Relaxed structures from a DFT study of the reaction AlMe3 → AlMe2* + Me* (dissociative adsorption) on bare amorphous InGaZnO4

They can include metastable forms, forms that only their symmetry keeps from distorting, and reference structures, such as a clean host or a free molecule. Many lattices were held, and may come from another functional. Learned potentials proposed many of the starting structures, and made any amorphous part.

A slab (12 Ga, 6 H, 12 In, 51 O and 12 Zn atoms), relaxed in r2SCAN+rVV10 with the first 49 atoms held:
93
Lattice="10.829 0 0 0.3179 10.7511 0 0 0 27.5" pbc="T T F"
H 6.159 1.301 6.038
H 9.985 6.903 6
O 6.706 1.677 6.732
H 1.831 8.44 6.737
O 10.09 6.826 6.95
O 8.868 9.608 7.05
H 6.772 5.285 7.134
O 2.513 8.651 7.381
H 3.297 10.146 7.561
Zn 3.717 7.121 7.902
Zn 6.086 3.032 8.03
O 6.423 4.947 7.963
O 2.601 5.678 8.016
In 7.698 0.346 8.124
Zn 0.766 6.134 8.088
Ga 9.493 8.29 8.071
O 3.888 10.652 8.162
O 5.386 7.717 8.442
O 4.489 2.702 9.114
O 0.259 7.92 9.051
O 1.716 3.176 9.243
Zn 1.709 9.127 9.236
Ga 4.83 9.322 9.173
O 7.258 2.042 9.269
In 2.622 1.39 9.402
H 9.552 5.044 9.396
O 10.501 5.272 9.447
O 6.345 10.305 9.376
O 8.415 7.617 9.45
In 3.377 4.463 9.578
In 6.727 6.307 9.645
O 9.246 10.389 9.787
O 0.994 0.127 9.881
O 3.435 8.629 10.243
In 5.629 1.426 10.6
O 8.09 4.944 10.619
O 4.987 5.459 10.582
Ga 10.218 0.599 10.681
O 9.913 2.411 10.734
Zn 8.079 2.971 10.749
In 10.23 7.105 10.838
In 7.68 9.351 10.783
In 0.573 3.853 10.89
O 3.678 0.929 11.12
O 2.184 5.177 11.183
Zn 4.381 7.154 11.381
O 6.287 7.765 11.385
O 6.467 2.804 11.964
Zn 2.419 8.977 11.968
O 6.562 0.063 12.014
O 0.614 8.411 11.989
O 10.437 5.524 12.2
O 8.831 8.287 12.186
Zn 5.686 4.555 12.297
O 1.505 2.474 12.421
Ga 8.693 5.002 12.43
O 9.987 0.291 12.543
Ga 2.92 1.266 12.804
O 3.228 7.314 12.918
Ga 7.116 7.524 13.128
Ga 10.216 9.244 13.087
In 2.351 5.393 13.234
O 7.144 5.665 13.173
O 9.017 3.412 13.311
O 2.865 10.255 13.3
In 10.666 2.054 13.645
O 4.253 4.577 13.61
In 6.382 1.181 13.68
O 4.34 1.689 13.915
O 5.776 8.399 14.242
Zn 3.884 8.486 14.354
O 8.351 7.847 14.568
O 1.199 4.712 14.824
O 6.528 2.898 14.941
Ga 4.684 3.3 14.871
O 10.68 9.589 14.886
O 1.381 1.506 15.031
Ga 8.27 3.391 15.047
Zn 1.883 10.414 15.027
O 7.449 10.642 15.246
Zn 9.005 0.115 15.432
O 9.389 1.946 15.399
Ga 7.012 8.883 15.548
O 2.516 8.738 15.685
O 8.844 4.958 15.847
Zn 0.833 8.041 15.854
Ga 8.576 6.817 16.115
Ga 10.737 5.043 16.187
In 1.948 3.082 16.266
O 3.9 3.339 16.468
O 10.436 6.857 16.507
O 7.378 7.854 17.013
O 0.473 3.852 17.386

A slab (1 Al, 3 C, 12 Ga, 15 H, 12 In, 51 O and 12 Zn atoms), relaxed in r2SCAN+rVV10 with the first 49 atoms held:
106
Lattice="10.829 0 0 0.3179 10.7511 0 0 0 27.5" pbc="T T F"
H 6.159 1.301 6.038
H 9.985 6.903 6
O 6.706 1.677 6.732
H 1.831 8.44 6.737
O 10.09 6.826 6.95
O 8.868 9.608 7.05
H 6.772 5.285 7.134
O 2.513 8.651 7.381
H 3.297 10.146 7.561
Zn 3.717 7.121 7.902
Zn 6.086 3.032 8.03
O 6.423 4.947 7.963
O 2.601 5.678 8.016
In 7.698 0.346 8.124
Zn 0.766 6.134 8.088
Ga 9.493 8.29 8.071
O 3.888 10.652 8.162
O 5.386 7.717 8.442
O 4.489 2.702 9.114
O 0.259 7.92 9.051
O 1.716 3.176 9.243
Zn 1.709 9.127 9.236
Ga 4.83 9.322 9.173
O 7.258 2.042 9.269
In 2.622 1.39 9.402
H 9.552 5.044 9.396
O 10.501 5.272 9.447
O 6.345 10.305 9.376
O 8.415 7.617 9.45
In 3.377 4.463 9.578
In 6.727 6.307 9.645
O 9.246 10.389 9.787
O 0.994 0.127 9.881
O 3.435 8.629 10.243
In 5.629 1.426 10.6
O 8.09 4.944 10.619
O 4.987 5.459 10.582
Ga 10.218 0.599 10.681
O 9.913 2.411 10.734
Zn 8.079 2.971 10.749
In 10.23 7.105 10.838
In 7.68 9.351 10.783
In 0.573 3.853 10.89
O 3.678 0.929 11.12
O 2.184 5.177 11.183
Zn 4.381 7.154 11.381
O 6.287 7.765 11.385
O 6.467 2.804 11.964
Zn 2.419 8.977 11.968
O 6.551 0.067 11.996
O 0.601 8.416 12.001
O 10.422 5.49 12.208
O 8.827 8.276 12.176
Zn 5.711 4.566 12.279
O 1.48 2.459 12.402
O 9.935 0.285 12.521
Ga 8.694 4.942 12.452
Ga 2.922 1.282 12.802
O 3.255 7.342 12.927
Ga 7.138 7.525 13.123
Ga 10.183 9.243 13.123
In 2.411 5.433 13.208
O 7.167 5.657 13.183
O 2.885 10.266 13.289
O 9.03 3.342 13.408
In 10.633 1.955 13.629
O 4.289 4.596 13.603
In 6.404 1.16 13.683
O 4.35 1.715 13.921
O 5.802 8.443 14.206
Zn 3.906 8.511 14.387
O 8.394 7.88 14.557
O 1.287 4.773 14.816
O 10.729 9.666 14.843
O 1.388 1.536 14.948
Ga 4.729 3.323 14.862
O 6.551 2.881 14.979
Zn 1.869 10.415 14.988
Ga 8.274 3.378 15.135
O 7.558 10.683 15.183
Ga 7.048 8.953 15.502
O 9.476 2.027 15.72
O 2.532 8.761 15.707
O 8.851 5.018 15.771
Zn 0.773 8.192 15.888
Ga 10.738 5.174 15.979
Ga 8.545 6.867 16.119
Zn 9.327 10.719 16.084
In 2.006 3.076 16.16
O 3.916 3.442 16.455
O 10.424 6.905 16.502
O 7.238 7.815 16.935
O 0.339 3.84 17.148
Al 10.174 2.349 17.435
H 0.975 0.202 17.505
C 9.541 9.957 17.892
C 0.87 1.168 18.007
H 10.457 9.366 18.014
H 1.896 1.586 18.064
H 8.695 9.298 18.105
H 7.799 2.028 18.438
H 8.209 3.737 18.351
C 8.621 2.741 18.559
H 9.563 10.731 18.663
H 0.67 0.929 19.061
H 8.885 2.742 19.623

A slab (1 Al, 3 C, 12 Ga, 15 H, 12 In, 51 O and 12 Zn atoms), relaxed in r2SCAN+rVV10 with the first 49 atoms held:
106
Lattice="10.829 0 0 0.3179 10.7511 0 0 0 27.5" pbc="T T F"
H 6.159 1.301 6.038
H 9.985 6.903 6
O 6.706 1.677 6.732
H 1.831 8.44 6.737
O 10.09 6.826 6.95
O 8.868 9.608 7.05
H 6.772 5.285 7.134
O 2.513 8.651 7.381
H 3.297 10.146 7.561
Zn 3.717 7.121 7.902
Zn 6.086 3.032 8.03
O 6.423 4.947 7.963
O 2.601 5.678 8.016
In 7.698 0.346 8.124
Zn 0.766 6.134 8.088
Ga 9.493 8.29 8.071
O 3.888 10.652 8.162
O 5.386 7.717 8.442
O 4.489 2.702 9.114
O 0.259 7.92 9.051
O 1.716 3.176 9.243
Zn 1.709 9.127 9.236
Ga 4.83 9.322 9.173
O 7.258 2.042 9.269
In 2.622 1.39 9.402
H 9.552 5.044 9.396
O 10.501 5.272 9.447
O 6.345 10.305 9.376
O 8.415 7.617 9.45
In 3.377 4.463 9.578
In 6.727 6.307 9.645
O 9.246 10.389 9.787
O 0.994 0.127 9.881
O 3.435 8.629 10.243
In 5.629 1.426 10.6
O 8.09 4.944 10.619
O 4.987 5.459 10.582
Ga 10.218 0.599 10.681
O 9.913 2.411 10.734
Zn 8.079 2.971 10.749
In 10.23 7.105 10.838
In 7.68 9.351 10.783
In 0.573 3.853 10.89
O 3.678 0.929 11.12
O 2.184 5.177 11.183
Zn 4.381 7.154 11.381
O 6.287 7.765 11.385
O 6.467 2.804 11.964
Zn 2.419 8.977 11.968
O 6.548 0.056 12.023
O 0.607 8.414 12.003
O 10.453 5.541 12.211
O 8.822 8.29 12.192
Zn 5.71 4.557 12.269
O 1.518 2.467 12.413
Ga 8.7 5.034 12.41
O 9.996 0.275 12.53
Ga 2.935 1.259 12.812
O 3.232 7.301 12.927
Ga 7.13 7.528 13.131
Ga 10.2 9.244 13.115
O 9.018 3.426 13.232
In 2.359 5.368 13.237
O 7.15 5.668 13.175
O 2.911 10.236 13.295
In 10.661 2.031 13.606
O 4.265 4.575 13.559
In 6.401 1.134 13.718
O 4.344 1.678 13.95
O 5.825 8.41 14.271
Zn 3.923 8.462 14.355
O 8.398 7.804 14.568
Ga 4.702 3.328 14.837
O 1.241 4.582 14.833
O 6.528 2.883 14.94
Ga 8.259 3.396 14.947
O 10.689 9.565 14.902
O 1.369 1.445 14.998
Zn 1.874 10.349 14.981
O 9.381 1.976 15.295
O 7.543 10.632 15.276
Ga 7.101 8.879 15.559
O 2.542 8.699 15.682
Zn 9.089 0.135 15.751
O 8.86 4.925 15.816
Zn 0.843 8.013 15.826
Ga 10.747 4.956 16.064
Ga 8.64 6.792 16.116
In 2.053 2.857 16.324
O 3.918 3.514 16.424
O 10.511 6.756 16.492
H 10.598 0.532 17.029
O 7.478 7.852 17.031
O 0.367 3.7 17.302
H 8.962 1.175 17.657
H 2.491 0.704 17.768
C 9.962 0.79 17.893
C 2.158 1.544 18.395
Al 0.234 2.381 18.525
H 10.222 10.705 18.592
H 3.051 2.092 18.713
H 1.816 1.026 19.309
C 10.661 3.052 20.31
H 9.693 3.564 20.332
H 0.579 3.777 20.653
H 10.613 2.257 21.061

A slab (1 Al, 3 C, 12 Ga, 15 H, 12 In, 51 O and 12 Zn atoms), relaxed in r2SCAN+rVV10 with the first 49 atoms held:
106
Lattice="10.829 0 0 0.3179 10.7511 0 0 0 27.5" pbc="T T F"
H 6.159 1.301 6.038
H 9.985 6.903 6
O 6.706 1.677 6.732
H 1.831 8.44 6.737
O 10.09 6.826 6.95
O 8.868 9.608 7.05
H 6.772 5.285 7.134
O 2.513 8.651 7.381
H 3.297 10.146 7.561
Zn 3.717 7.121 7.902
Zn 6.086 3.032 8.03
O 6.423 4.947 7.963
O 2.601 5.678 8.016
In 7.698 0.346 8.124
Zn 0.766 6.134 8.088
Ga 9.493 8.29 8.071
O 3.888 10.652 8.162
O 5.386 7.717 8.442
O 4.489 2.702 9.114
O 0.259 7.92 9.051
O 1.716 3.176 9.243
Zn 1.709 9.127 9.236
Ga 4.83 9.322 9.173
O 7.258 2.042 9.269
In 2.622 1.39 9.402
H 9.552 5.044 9.396
O 10.501 5.272 9.447
O 6.345 10.305 9.376
O 8.415 7.617 9.45
In 3.377 4.463 9.578
In 6.727 6.307 9.645
O 9.246 10.389 9.787
O 0.994 0.127 9.881
O 3.435 8.629 10.243
In 5.629 1.426 10.6
O 8.09 4.944 10.619
O 4.987 5.459 10.582
Ga 10.218 0.599 10.681
O 9.913 2.411 10.734
Zn 8.079 2.971 10.749
In 10.23 7.105 10.838
In 7.68 9.351 10.783
In 0.573 3.853 10.89
O 3.678 0.929 11.12
O 2.184 5.177 11.183
Zn 4.381 7.154 11.381
O 6.287 7.765 11.385
O 6.467 2.804 11.964
Zn 2.419 8.977 11.968
O 6.549 0.056 12.023
O 0.607 8.413 12.005
O 10.453 5.541 12.211
O 8.823 8.29 12.19
Zn 5.712 4.558 12.27
O 1.518 2.467 12.412
Ga 8.701 5.033 12.411
O 9.997 0.276 12.531
Ga 2.935 1.261 12.811
O 3.233 7.302 12.928
Ga 7.132 7.529 13.13
Ga 10.201 9.244 13.115
O 9.018 3.425 13.233
In 2.363 5.368 13.237
O 7.152 5.67 13.176
O 2.911 10.237 13.294
In 10.662 2.033 13.608
O 4.267 4.575 13.561
In 6.402 1.137 13.718
O 4.344 1.678 13.951
O 5.827 8.411 14.27
Zn 3.926 8.468 14.353
O 8.402 7.811 14.566
Ga 4.701 3.327 14.839
O 1.245 4.58 14.831
O 6.528 2.885 14.941
O 10.691 9.567 14.903
O 1.371 1.447 14.998
Ga 8.26 3.398 14.95
Zn 1.875 10.352 14.98
O 9.383 1.977 15.298
O 7.542 10.635 15.277
Ga 7.101 8.881 15.559
Zn 9.089 0.136 15.744
O 2.547 8.704 15.683
O 8.864 4.927 15.813
Zn 0.849 8.015 15.825
Ga 10.752 4.956 16.059
Ga 8.646 6.795 16.111
In 2.054 2.847 16.337
O 3.918 3.51 16.427
O 10.517 6.757 16.487
H 10.586 0.513 17.044
O 7.487 7.855 17.03
O 0.367 3.702 17.303
H 8.953 1.173 17.656
H 2.471 0.683 17.778
C 9.952 0.793 17.904
C 2.15 1.535 18.395
Al 0.225 2.385 18.525
H 10.203 10.716 18.612
H 3.051 2.069 18.714
H 1.793 1.032 19.311
C 10.669 3.059 20.312
H 9.709 3.586 20.342
H 0.6 3.771 20.653
H 10.613 2.262 21.062

A slab (1 Al, 3 C, 12 Ga, 15 H, 12 In, 51 O and 12 Zn atoms), relaxed in r2SCAN+rVV10 with the first 49 atoms held:
106
Lattice="10.829 0 0 0.3179 10.7511 0 0 0 27.5" pbc="T T F"
H 6.159 1.301 6.038
H 9.985 6.903 6
O 6.706 1.677 6.732
H 1.831 8.44 6.737
O 10.09 6.826 6.95
O 8.868 9.608 7.05
H 6.772 5.285 7.134
O 2.513 8.651 7.381
H 3.297 10.146 7.561
Zn 3.717 7.121 7.902
Zn 6.086 3.032 8.03
O 6.423 4.947 7.963
O 2.601 5.678 8.016
In 7.698 0.346 8.124
Zn 0.766 6.134 8.088
Ga 9.493 8.29 8.071
O 3.888 10.652 8.162
O 5.386 7.717 8.442
O 4.489 2.702 9.114
O 0.259 7.92 9.051
O 1.716 3.176 9.243
Zn 1.709 9.127 9.236
Ga 4.83 9.322 9.173
O 7.258 2.042 9.269
In 2.622 1.39 9.402
H 9.552 5.044 9.396
O 10.501 5.272 9.447
O 6.345 10.305 9.376
O 8.415 7.617 9.45
In 3.377 4.463 9.578
In 6.727 6.307 9.645
O 9.246 10.389 9.787
O 0.994 0.127 9.881
O 3.435 8.629 10.243
In 5.629 1.426 10.6
O 8.09 4.944 10.619
O 4.987 5.459 10.582
Ga 10.218 0.599 10.681
O 9.913 2.411 10.734
Zn 8.079 2.971 10.749
In 10.23 7.105 10.838
In 7.68 9.351 10.783
In 0.573 3.853 10.89
O 3.678 0.929 11.12
O 2.184 5.177 11.183
Zn 4.381 7.154 11.381
O 6.287 7.765 11.385
O 6.467 2.804 11.964
Zn 2.419 8.977 11.968
O 6.557 0.062 12.004
O 0.601 8.429 11.985
O 10.435 5.527 12.201
O 8.819 8.299 12.218
Zn 5.685 4.551 12.294
O 1.516 2.471 12.433
Ga 8.7 4.983 12.427
O 9.99 0.301 12.531
Ga 2.945 1.264 12.818
O 3.239 7.31 12.922
Ga 7.131 7.501 13.104
Ga 10.218 9.275 13.11
In 2.371 5.381 13.237
O 7.154 5.65 13.178
O 9.033 3.405 13.321
O 2.899 10.242 13.303
O 4.266 4.561 13.616
In 6.464 1.194 13.67
In 10.678 2.013 13.659
O 4.393 1.672 13.905
O 5.81 8.381 14.245
Zn 3.908 8.503 14.341
O 8.355 7.792 14.589
O 1.232 4.719 14.848
Ga 4.717 3.274 14.868
O 10.717 9.594 14.885
O 1.433 1.494 15.026
O 6.567 2.902 14.955
Zn 1.894 10.394 15.023
Ga 8.313 3.377 15.064
O 7.584 10.663 15.185
O 9.452 1.966 15.419
Ga 7.087 8.948 15.449
O 2.561 8.727 15.692
Zn 0.861 8.047 15.81
Zn 9.139 0.158 15.886
O 8.879 4.938 15.902
Ga 8.645 6.78 16.088
Ga 10.793 5.03 16.226
In 1.987 3.061 16.268
O 3.94 3.322 16.469
O 10.477 6.858 16.514
O 7.449 7.911 16.997
H 9.607 9.338 17.275
O 0.539 3.845 17.421
H 8.296 10.687 17.565
C 9.133 10.078 17.93
H 5.744 10.196 18.438
H 9.823 10.613 18.577
Al 7.803 8.64 18.672
H 9.61 6.848 19.219
C 6.146 9.536 19.22
H 5.353 8.82 19.464
C 8.684 7.211 19.682
H 8.026 6.343 19.808
H 6.286 10.169 20.104
H 8.958 7.538 20.692

A slab (1 Al, 3 C, 12 Ga, 15 H, 12 In, 51 O and 12 Zn atoms), relaxed in r2SCAN+rVV10 with the first 49 atoms held:
106
Lattice="10.829 0 0 0.3179 10.7511 0 0 0 27.5" pbc="T T F"
H 6.159 1.301 6.038
H 9.985 6.903 6
O 6.706 1.677 6.732
H 1.832 8.44 6.737
O 10.09 6.826 6.95
O 8.868 9.608 7.05
H 6.772 5.285 7.134
O 2.513 8.651 7.381
H 3.297 10.146 7.561
Zn 3.717 7.121 7.902
Zn 6.086 3.032 8.03
O 6.423 4.947 7.963
O 2.601 5.678 8.016
In 7.698 0.346 8.124
Zn 0.766 6.134 8.088
Ga 9.493 8.29 8.071
O 3.888 10.652 8.162
O 5.386 7.717 8.442
O 4.489 2.702 9.114
O 0.259 7.92 9.051
O 1.716 3.176 9.243
Zn 1.709 9.127 9.236
Ga 4.83 9.322 9.173
O 7.258 2.042 9.269
In 2.622 1.39 9.402
H 9.552 5.044 9.396
O 10.501 5.272 9.447
O 8.415 7.617 9.45
O 6.345 10.305 9.376
In 3.377 4.463 9.578
In 6.727 6.307 9.645
O 9.246 10.39 9.787
O 0.994 0.127 9.881
O 3.435 8.628 10.243
In 5.629 1.426 10.6
O 8.09 4.944 10.619
O 4.987 5.459 10.582
Ga 10.218 0.599 10.681
O 9.913 2.411 10.734
Zn 8.079 2.971 10.749
In 10.23 7.105 10.838
In 7.68 9.351 10.783
In 0.573 3.853 10.89
O 3.678 0.929 11.12
O 2.184 5.177 11.183
Zn 4.381 7.154 11.381
O 6.286 7.765 11.385
O 6.467 2.804 11.964
Zn 2.419 8.978 11.968
O 6.549 0.056 12.023
O 0.607 8.415 12.002
O 10.453 5.541 12.211
O 8.823 8.291 12.192
Zn 5.71 4.557 12.27
O 1.518 2.467 12.411
Ga 8.7 5.034 12.41
O 9.997 0.278 12.531
Ga 2.933 1.26 12.812
O 3.23 7.3 12.926
Ga 7.128 7.529 13.131
Ga 10.202 9.247 13.112
O 9.017 3.426 13.233
In 2.358 5.368 13.237
O 7.149 5.669 13.175
O 2.911 10.236 13.296
In 10.662 2.036 13.608
O 4.264 4.575 13.559
In 6.397 1.135 13.717
O 4.341 1.678 13.951
O 5.82 8.41 14.269
Zn 3.919 8.466 14.353
O 8.393 7.809 14.568
Ga 4.697 3.328 14.838
O 1.236 4.579 14.829
O 6.525 2.884 14.94
Ga 8.257 3.395 14.948
O 10.687 9.567 14.901
O 1.371 1.446 14.995
Zn 1.871 10.351 14.981
O 9.381 1.976 15.298
O 7.536 10.633 15.278
Ga 7.092 8.879 15.559
Zn 9.085 0.135 15.738
O 2.538 8.7 15.682
O 8.856 4.925 15.813
Zn 0.84 8.013 15.826
Ga 10.744 4.957 16.06
Ga 8.633 6.791 16.112
In 2.048 2.848 16.336
O 3.911 3.515 16.423
O 10.505 6.757 16.488
O 7.471 7.849 17.029
H 10.579 0.499 17.051
O 0.36 3.703 17.303
H 8.949 1.168 17.655
H 2.464 0.677 17.777
C 9.949 0.792 17.909
C 2.149 1.536 18.387
Al 0.221 2.386 18.523
H 10.196 10.72 18.622
H 3.054 2.067 18.701
H 1.791 1.044 19.309
C 10.677 3.061 20.312
H 9.715 3.586 20.347
H 0.608 3.777 20.644
H 10.629 2.267 21.065

A slab (1 Al, 3 C, 12 Ga, 15 H, 12 In, 51 O and 12 Zn atoms), relaxed in r2SCAN+rVV10 with the first 49 atoms held:
106
Lattice="10.829 0 0 0.3179 10.7511 0 0 0 27.5" pbc="T T F"
H 6.159 1.301 6.038
H 9.985 6.903 6
O 6.706 1.677 6.732
H 1.831 8.44 6.737
O 10.09 6.826 6.95
O 8.868 9.608 7.05
H 6.772 5.285 7.134
O 2.513 8.651 7.381
H 3.297 10.146 7.561
Zn 3.717 7.121 7.902
Zn 6.086 3.032 8.03
O 6.423 4.947 7.963
O 2.601 5.678 8.016
In 7.698 0.346 8.124
Zn 0.766 6.134 8.088
Ga 9.493 8.29 8.071
O 3.888 10.652 8.162
O 5.386 7.717 8.442
O 4.489 2.702 9.114
O 0.259 7.92 9.051
O 1.716 3.176 9.243
Zn 1.709 9.127 9.236
Ga 4.83 9.322 9.173
O 7.258 2.042 9.269
In 2.622 1.39 9.402
H 9.552 5.044 9.396
O 10.501 5.272 9.447
O 6.345 10.305 9.376
O 8.415 7.617 9.45
In 3.377 4.463 9.578
In 6.727 6.307 9.645
O 9.246 10.389 9.787
O 0.994 0.127 9.881
O 3.435 8.629 10.243
In 5.629 1.426 10.6
O 8.09 4.944 10.619
O 4.987 5.459 10.582
Ga 10.218 0.599 10.681
O 9.913 2.411 10.734
Zn 8.079 2.971 10.749
In 10.23 7.105 10.838
In 7.68 9.351 10.783
In 0.573 3.853 10.89
O 3.678 0.929 11.12
O 2.184 5.177 11.183
Zn 4.381 7.154 11.381
O 6.287 7.765 11.385
O 6.467 2.804 11.964
Zn 2.419 8.977 11.968
O 6.549 0.056 12.023
O 0.607 8.412 12.005
O 10.453 5.541 12.211
O 8.822 8.29 12.191
Zn 5.711 4.557 12.27
O 1.517 2.466 12.415
Ga 8.7 5.034 12.41
O 9.996 0.275 12.53
Ga 2.934 1.259 12.812
O 3.232 7.302 12.927
Ga 7.131 7.528 13.129
Ga 10.201 9.244 13.115
O 9.017 3.426 13.231
In 2.36 5.369 13.237
O 7.15 5.668 13.177
O 2.908 10.236 13.296
In 10.66 2.03 13.607
O 4.265 4.576 13.561
In 6.401 1.135 13.718
O 4.342 1.677 13.951
O 5.823 8.409 14.268
Zn 3.922 8.466 14.355
O 8.398 7.809 14.565
Ga 4.7 3.328 14.837
O 1.242 4.583 14.833
O 6.526 2.884 14.94
Ga 8.257 3.396 14.946
O 10.687 9.564 14.904
O 1.365 1.443 15.003
Zn 1.87 10.348 14.982
O 9.376 1.973 15.293
O 7.537 10.632 15.28
Ga 7.095 8.878 15.557
O 2.541 8.698 15.682
Zn 9.086 0.133 15.75
O 8.859 4.924 15.813
Zn 0.843 8.01 15.828
Ga 10.746 4.956 16.062
Ga 8.637 6.791 16.11
In 2.051 2.854 16.328
O 3.916 3.513 16.425
O 10.508 6.756 16.491
H 10.595 0.536 17.027
O 7.474 7.848 17.027
O 0.365 3.701 17.302
H 8.959 1.174 17.656
H 2.487 0.706 17.781
C 9.96 0.791 17.892
C 2.154 1.55 18.403
Al 0.228 2.385 18.526
H 10.222 10.707 18.592
H 3.047 2.099 18.719
H 1.81 1.037 19.319
C 10.652 3.06 20.309
H 9.682 3.57 20.33
H 0.568 3.789 20.647
H 10.608 2.268 21.063

A slab (1 Al, 3 C, 12 Ga, 15 H, 12 In, 51 O and 12 Zn atoms), relaxed in r2SCAN+rVV10 with the first 49 atoms held:
106
Lattice="10.829 0 0 0.3179 10.7511 0 0 0 27.5" pbc="T T F"
H 6.159 1.301 6.038
H 9.985 6.903 6
O 6.706 1.677 6.732
H 1.831 8.44 6.737
O 10.09 6.826 6.95
O 8.868 9.608 7.05
H 6.772 5.285 7.134
O 2.513 8.651 7.381
H 3.297 10.146 7.561
Zn 3.717 7.121 7.902
Zn 6.086 3.032 8.03
O 6.423 4.947 7.963
O 2.601 5.678 8.016
In 7.698 0.346 8.124
Zn 0.766 6.134 8.088
Ga 9.493 8.29 8.071
O 3.888 10.652 8.162
O 5.386 7.717 8.442
O 4.489 2.702 9.114
O 0.259 7.92 9.051
O 1.716 3.176 9.243
Zn 1.709 9.127 9.236
Ga 4.83 9.322 9.173
O 7.258 2.042 9.269
In 2.622 1.39 9.402
H 9.552 5.044 9.396
O 10.501 5.272 9.447
O 6.345 10.305 9.376
O 8.415 7.617 9.45
In 3.377 4.463 9.578
In 6.727 6.307 9.645
O 9.246 10.389 9.787
O 0.994 0.127 9.881
O 3.435 8.629 10.243
In 5.629 1.426 10.6
O 8.09 4.944 10.619
O 4.987 5.459 10.582
Ga 10.218 0.599 10.681
O 9.913 2.411 10.734
Zn 8.079 2.971 10.749
In 10.23 7.105 10.838
In 7.68 9.351 10.783
In 0.573 3.853 10.89
O 3.678 0.929 11.12
O 2.184 5.177 11.183
Zn 4.381 7.154 11.381
O 6.287 7.765 11.385
O 6.467 2.804 11.964
Zn 2.419 8.977 11.968
O 0.583 8.459 11.934
O 6.714 0.157 11.964
O 10.427 5.552 12.209
Zn 5.711 4.569 12.292
O 1.494 2.469 12.384
Ga 8.681 5.031 12.436
O 8.769 8.295 12.39
O 10.013 0.32 12.537
Ga 2.886 1.261 12.803
O 3.214 7.349 12.954
Ga 10.226 9.3 13.051
In 2.354 5.412 13.238
O 7.152 5.723 13.186
Ga 7.081 7.583 13.183
O 8.984 3.403 13.251
O 2.787 10.254 13.338
In 6.33 1.2 13.644
In 10.648 2.102 13.62
O 4.258 4.605 13.578
O 5.753 8.782 13.72
O 4.294 1.697 13.918
Zn 3.906 8.574 14.352
O 1.186 4.717 14.802
O 6.48 2.918 14.909
Ga 4.645 3.328 14.851
O 10.569 9.572 14.876
O 1.351 1.563 14.988
Ga 8.233 3.34 14.99
Zn 1.747 10.468 15.016
O 7.778 7.818 15.089
O 9.328 1.881 15.327
O 7.307 10.733 15.298
Zn 8.857 0.071 15.38
Ga 6.451 9.116 15.411
O 8.836 4.9 15.712
O 2.292 8.773 15.774
Zn 0.586 8.066 15.921
Ga 10.692 5.038 16.117
O 4.876 8.832 16.242
In 1.929 3.055 16.327
O 3.868 3.46 16.442
Ga 8.341 6.617 16.387
O 10.267 6.818 16.525
H 3.306 0.868 16.873
Al 3.428 9.068 17.223
O 0.406 3.857 17.349
C 2.818 0.25 17.642
H 1.754 0.524 17.724
H 6.302 6.323 17.857
C 7.322 6.67 18.038
H 3.168 6.675 18.136
H 7.268 7.687 18.436
H 3.279 0.542 18.593
C 3.056 7.683 18.555
H 7.79 6.028 18.785
H 2.042 7.742 18.972
H 3.736 7.738 19.413

A slab (1 Al, 3 C, 12 Ga, 15 H, 12 In, 51 O and 12 Zn atoms), relaxed in r2SCAN+rVV10 with the first 49 atoms held:
106
Lattice="10.829 0 0 0.3179 10.7511 0 0 0 27.5" pbc="T T F"
H 6.159 1.301 6.038
H 9.985 6.903 6
O 6.706 1.677 6.732
H 1.831 8.44 6.737
O 10.09 6.826 6.95
O 8.868 9.608 7.05
H 6.772 5.285 7.134
O 2.513 8.651 7.381
H 3.297 10.146 7.561
Zn 3.717 7.121 7.902
Zn 6.086 3.032 8.03
O 6.423 4.947 7.963
O 2.601 5.678 8.016
In 7.698 0.346 8.124
Zn 0.766 6.134 8.088
Ga 9.493 8.29 8.071
O 3.888 10.652 8.162
O 5.386 7.717 8.442
O 4.489 2.702 9.114
O 0.259 7.92 9.051
O 1.716 3.176 9.243
Zn 1.709 9.127 9.236
Ga 4.83 9.322 9.173
O 7.258 2.042 9.269
In 2.622 1.39 9.402
H 9.552 5.044 9.396
O 10.501 5.272 9.447
O 6.345 10.305 9.376
O 8.415 7.617 9.45
In 3.377 4.463 9.578
In 6.727 6.307 9.645
O 9.246 10.389 9.787
O 0.994 0.127 9.881
O 3.435 8.629 10.243
In 5.629 1.426 10.6
O 8.09 4.944 10.619
O 4.987 5.459 10.582
Ga 10.218 0.599 10.681
O 9.913 2.411 10.734
Zn 8.079 2.971 10.749
In 10.23 7.105 10.838
In 7.68 9.351 10.783
In 0.573 3.853 10.89
O 3.678 0.929 11.12
O 2.184 5.177 11.183
Zn 4.381 7.154 11.381
O 6.287 7.765 11.385
O 6.467 2.804 11.964
Zn 2.419 8.977 11.968
O 0.582 8.459 11.934
O 6.714 0.157 11.964
O 10.427 5.552 12.208
Zn 5.712 4.57 12.291
O 1.494 2.467 12.381
Ga 8.681 5.032 12.436
O 8.769 8.296 12.39
O 10.014 0.321 12.537
Ga 2.885 1.26 12.803
O 3.214 7.35 12.954
Ga 10.225 9.3 13.051
In 2.355 5.413 13.238
O 7.153 5.723 13.186
Ga 7.082 7.583 13.183
O 8.984 3.404 13.252
O 2.788 10.253 13.338
In 6.33 1.2 13.644
In 10.648 2.105 13.618
O 4.259 4.607 13.577
O 5.753 8.781 13.721
O 4.294 1.699 13.916
Zn 3.906 8.575 14.352
Ga 4.646 3.33 14.849
O 1.184 4.715 14.797
O 6.48 2.917 14.909
O 10.569 9.573 14.876
O 1.352 1.563 14.982
Ga 8.233 3.34 14.992
Zn 1.739 10.468 15.011
O 7.778 7.818 15.091
O 9.329 1.882 15.327
O 7.306 10.734 15.3
Zn 8.856 0.073 15.379
Ga 6.451 9.115 15.412
O 8.834 4.9 15.716
O 2.291 8.779 15.779
Zn 0.586 8.069 15.924
Ga 10.693 5.037 16.114
O 4.874 8.831 16.242
In 1.931 3.051 16.325
O 3.869 3.466 16.439
Ga 8.343 6.619 16.389
O 10.268 6.817 16.521
H 3.321 0.882 16.859
Al 3.429 9.083 17.224
O 0.411 3.86 17.348
C 2.827 0.27 17.629
H 1.762 0.547 17.704
H 6.294 6.385 17.858
C 7.328 6.683 18.044
H 3.025 6.712 18.155
H 7.322 7.693 18.462
H 3.283 0.564 18.582
C 3.054 7.723 18.581
H 7.769 6.007 18.778
H 2.098 7.877 19.098
H 3.822 7.704 19.362
